Relaxed surfaces of ZnP2 (P21/c)

Miller indices refer to the conventional cell with roughly a = 8.8 Å, b = 7.3 Å, c = 7.5 Å, beta = 102.4°. A slab's termination, or an adsorbate's site, needn't be the most stable one. Unless it was free, the lattice is the bulk crystal's, which may come from another functional.

A (100) slab (32 P and 16 Zn atoms), relaxed in r2SCAN:
48
Lattice="7.2639 0 0 0 7.5334 0 0 0 29.2994" pbc="T T F"
P 3.223 0.966 6.964
P 0.409 4.733 6.964
Zn 0.895 0.938 7.344
Zn 2.737 4.705 7.344
P 0.085 2.953 8.244
P 3.547 6.72 8.244
P 3.498 2.698 8.322
P 0.134 6.465 8.322
Zn 5.463 2.842 9.639
Zn 5.433 6.609 9.639
P 1.751 2.797 9.686
P 1.881 6.564 9.686
P 5.51 0.954 11.003
P 5.386 4.721 11.003
Zn 1.793 0.909 11.059
Zn 1.839 4.675 11.059
P 7.156 0.884 12.439
P 3.781 0.99 12.36
P 3.74 4.651 12.439
P 7.115 4.757 12.36
P 4.166 2.802 13.58
P 6.729 6.569 13.58
Zn 6.569 2.839 13.722
Zn 4.327 6.606 13.722
Zn 2.937 2.811 15.577
Zn 0.695 6.578 15.577
P 0.535 2.848 15.719
P 3.097 6.615 15.719
P 3.483 0.893 16.939
P 0.108 0.999 16.86
P 0.149 4.659 16.939
P 3.524 4.766 16.86
Zn 5.471 0.974 18.24
Zn 5.425 4.741 18.24
P 1.754 0.929 18.296
P 1.878 4.696 18.296
P 5.383 2.853 19.614
P 5.513 6.62 19.614
Zn 1.831 2.808 19.66
Zn 1.801 6.575 19.66
P 7.13 2.952 20.978
P 3.766 6.718 20.978
P 3.716 2.697 21.055
P 7.179 6.464 21.055
Zn 6.369 0.945 21.956
Zn 4.527 4.712 21.956
P 4.041 0.917 22.335
P 6.855 4.684 22.335

A (110) slab (32 P and 16 Zn atoms), relaxed in r2SCAN:
48
Lattice="7.5334 0 0 -1.8834 11.2625 0 0 0 23.2094" pbc="T T F"
P 2.854 10.23 6.988
P 1.039 5.758 7.309
P 4.597 5.875 7.322
Zn 6.561 2.516 7.424
Zn 2.869 2.469 7.473
P 2.986 0.17 7.556
P 6.446 0.203 7.629
Zn -0.94 10.308 7.556
P 4.705 3.758 7.784
P 0.956 3.641 7.864
P 2.797 6.335 8.541
Zn -0.929 6.311 8.599
Zn 2.811 8.657 8.835
P -0.913 8.614 9.184
P 2.821 0.229 9.766
P 6.574 0.152 9.845
P 4.773 3.558 10.012
P 0.875 3.568 10.081
P 0.916 9.335 10.212
P 4.747 9.252 10.186
P 6.581 4.742 10.477
Zn 2.832 4.951 10.48
Zn 0.918 1.282 10.639
Zn 4.703 1.273 10.682
Zn 4.714 9.09 12.528
Zn 0.965 9.081 12.57
Zn 6.585 5.412 12.73
P 2.836 5.621 12.733
P 0.967 1.028 12.997
P 4.669 1.111 13.023
P 1.008 6.795 13.128
P 4.643 6.805 13.197
P -0.938 10.134 13.444
P 2.843 10.211 13.364
P 2.797 1.749 14.025
Zn 6.606 1.706 14.374
Zn 2.812 4.052 14.61
P 6.619 4.027 14.668
P 0.928 6.722 15.345
P 4.712 6.604 15.425
P 2.971 10.16 15.58
Zn 2.823 0.055 15.653
Zn -0.986 7.894 15.736
P -1.103 10.193 15.653
Zn 2.855 7.847 15.786
P 4.819 4.488 15.888
P 0.844 4.605 15.9
P 6.562 0.133 16.221

A (210) slab (48 P and 24 Zn atoms), relaxed in r2SCAN with the first 34 atoms held:
72
Lattice="7.5334 0 0 -1.8834 16.8861 0 0 0 26.4421" pbc="T T F"
Zn -0.932 8.632 10.928
Zn 0.934 3.203 11.041
Zn 4.701 3.166 11.062
P 4.755 5.538 11.189
P 0.887 5.547 11.252
P 0.996 13.864 11.487
P 4.661 13.873 11.551
Zn 0.949 16.208 11.699
Zn 4.716 16.244 11.677
Zn 2.816 10.779 11.811
P 6.574 6.491 12.03
P -0.924 10.707 12.021
Zn 2.834 6.709 12.067
P 4.714 0.074 12.84
P -0.937 16.884 12.885
P 0.989 2.174 13.181
P 4.654 2.226 13.22
P 4.763 10.935 13.222
P 0.895 10.987 13.261
P 4.703 13.088 13.602
P 0.936 13.163 13.557
P 2.807 2.454 14.421
Zn 6.582 6.452 14.375
P 2.843 6.67 14.412
Zn 6.601 2.382 14.631
Zn -0.949 13.839 14.743
Zn 2.818 13.803 14.765
P 2.872 16.174 14.891
P -0.996 16.183 14.955
P 0.996 7.614 15.19
P 4.661 7.623 15.253
Zn 0.949 9.959 15.401
Zn 4.716 9.995 15.38
Zn 2.816 4.53 15.514
P 4.756 2.312 6.792
Zn 0.954 2.063 7.385
P 2.969 3.22 7.735
P 6.485 3.224 7.833
P -0.905 16.756 8.228
Zn 4.719 0.484 8.31
Zn 2.858 5.417 8.438
Zn 6.565 5.473 8.419
P 0.951 6.398 9.2
P 4.703 6.508 9.166
P 1.016 8.57 9.436
P 6.731 0.246 9.5
P 2.716 0.313 9.535
P 4.624 8.652 9.476
P 2.819 2.51 9.832
P 6.589 2.409 9.902
P 2.845 12.921 10.598
P 2.804 8.685 10.75
Zn -0.945 12.769 10.988
Zn 2.828 0.392 15.454
P 6.612 4.476 15.693
P 6.571 0.24 15.844
P 2.828 10.752 16.54
P -0.936 10.652 16.611
P -0.833 12.848 16.907
P 2.685 12.915 16.942
P 4.793 4.51 16.966
P 0.867 4.591 17.007
P 0.932 6.764 17.242
P 4.713 6.653 17.276
Zn 2.851 7.688 18.023
Zn 6.558 7.745 18.004
Zn 4.697 12.677 18.132
P 0.904 13.292 18.214
P 2.931 9.937 18.609
P -1.086 9.941 18.707
Zn 0.929 11.098 19.057
P 4.661 10.85 19.65

A (10-1) slab (32 P and 16 Zn atoms), relaxed in r2SCAN:
48
Lattice="7.2639 0 0 0 10.2957 0 0 0 24.5317" pbc="T T F"
P 3.195 5.138 6.79
P 1.745 2.065 6.896
P 3.703 8.951 7.401
P 7.214 8.994 7.387
Zn 1.055 5.409 7.514
Zn 5.394 2.137 7.601
P 3.384 3.201 7.801
P 5.403 10.069 7.802
P 0.171 3.182 7.933
Zn 1.87 10.285 7.944
Zn 4.301 6.751 8.013
P 6.742 7.011 8.142
P 0.536 3.18 10.121
Zn 2.932 3.311 10.143
P 1.853 0.036 10.292
Zn 5.455 0.078 10.328
P 7.143 6.995 10.331
P 3.758 7.007 10.388
P 0.146 1.202 11.004
P 3.514 1.188 11.106
Zn 1.798 8.135 11.09
P 5.473 8.168 11.076
Zn 6.55 4.845 11.19
P 4.141 5.006 11.244
P 3.123 1.155 13.288
Zn 0.714 1.317 13.341
P 3.75 4.974 13.426
Zn 5.466 8.322 13.442
P 7.118 4.959 13.527
P 1.791 8.289 13.456
P 3.506 9.45 14.144
Zn 1.809 6.084 14.204
P 5.411 6.126 14.24
P 0.121 9.462 14.201
Zn 4.332 2.85 14.389
P 6.728 2.981 14.411
P 0.522 9.446 16.39
Zn 2.963 9.706 16.518
P 7.093 2.979 16.598
Zn 5.394 6.172 16.588
P 3.88 2.961 16.73
P 1.861 6.388 16.73
Zn 1.87 4.025 16.931
Zn 6.209 0.752 17.017
P 0.05 7.464 17.145
P 3.561 7.506 17.131
P 5.519 4.097 17.636
P 4.069 1.023 17.742
